Relaxed structures from a DFT study of a free-standing (-201) film of 10 cation layers cut from β (C2/m) Ga2O3; indexed on a 12.2 × 3.0 × 5.8 Å cell, bare

They can include metastable forms, forms that only their symmetry keeps from distorting, and reference structures, such as a clean host or a free molecule. Many lattices were held, and may come from another functional. Learned potentials proposed many of the starting structures, and made any amorphous part.

A film (20 Ga and 30 O atoms), relaxed in r2SCAN+rVV10:
50
Lattice="3.0421 0 0 1.521 7.3714 0 0 0 36.2" pbc="T T F"
O 3.035 5.954 7.011
Ga 1.514 5.134 7.556
O 3.035 0.933 7.702
O 1.514 3.362 7.823
Ga 1.514 0.057 8.395
Ga 3.035 2.533 8.701
O 1.515 6.223 9.276
O 1.515 1.534 9.783
O 3.036 3.96 10.051
Ga 1.515 4.858 10.552
Ga 1.515 1.468 11.615
O 3.036 2.294 12.258
O 3.034 7.133 12.327
O 1.514 4.77 12.412
Ga 1.513 6.512 13.392
Ga 3.036 3.806 13.452
O 3.035 5.561 14.429
O 1.515 3.173 14.489
O 3.034 0.623 14.637
Ga 1.513 1.488 15.223
Ga 3.033 5.402 16.292
O 1.512 6.266 16.868
O 1.513 1.337 17.086
O 3.034 3.737 17.066
Ga 3.034 0.376 18.116
Ga 1.513 3.084 18.085
O 3.034 2.123 19.115
O 3.034 7.094 19.136
O 1.513 4.565 19.334
Ga 3.034 5.429 19.91
Ga 3.033 1.971 20.978
O 1.512 2.837 21.564
O 3.034 0.287 21.712
O 3.033 5.27 21.773
Ga 3.035 7.026 22.749
Ga 1.512 4.319 22.809
O 1.512 6.062 23.789
O 1.511 1.166 23.943
O 3.033 3.699 23.875
Ga 3.032 1.992 24.585
Ga 1.51 5.973 25.649
O 3.031 6.871 26.15
O 3.03 1.926 26.417
O 1.509 4.608 26.924
Ga 1.508 0.927 27.5
Ga 3.03 3.403 27.804
O 3.03 0.097 28.378
O 1.509 2.527 28.498
Ga 1.508 5.697 28.645
O 3.029 4.876 29.189
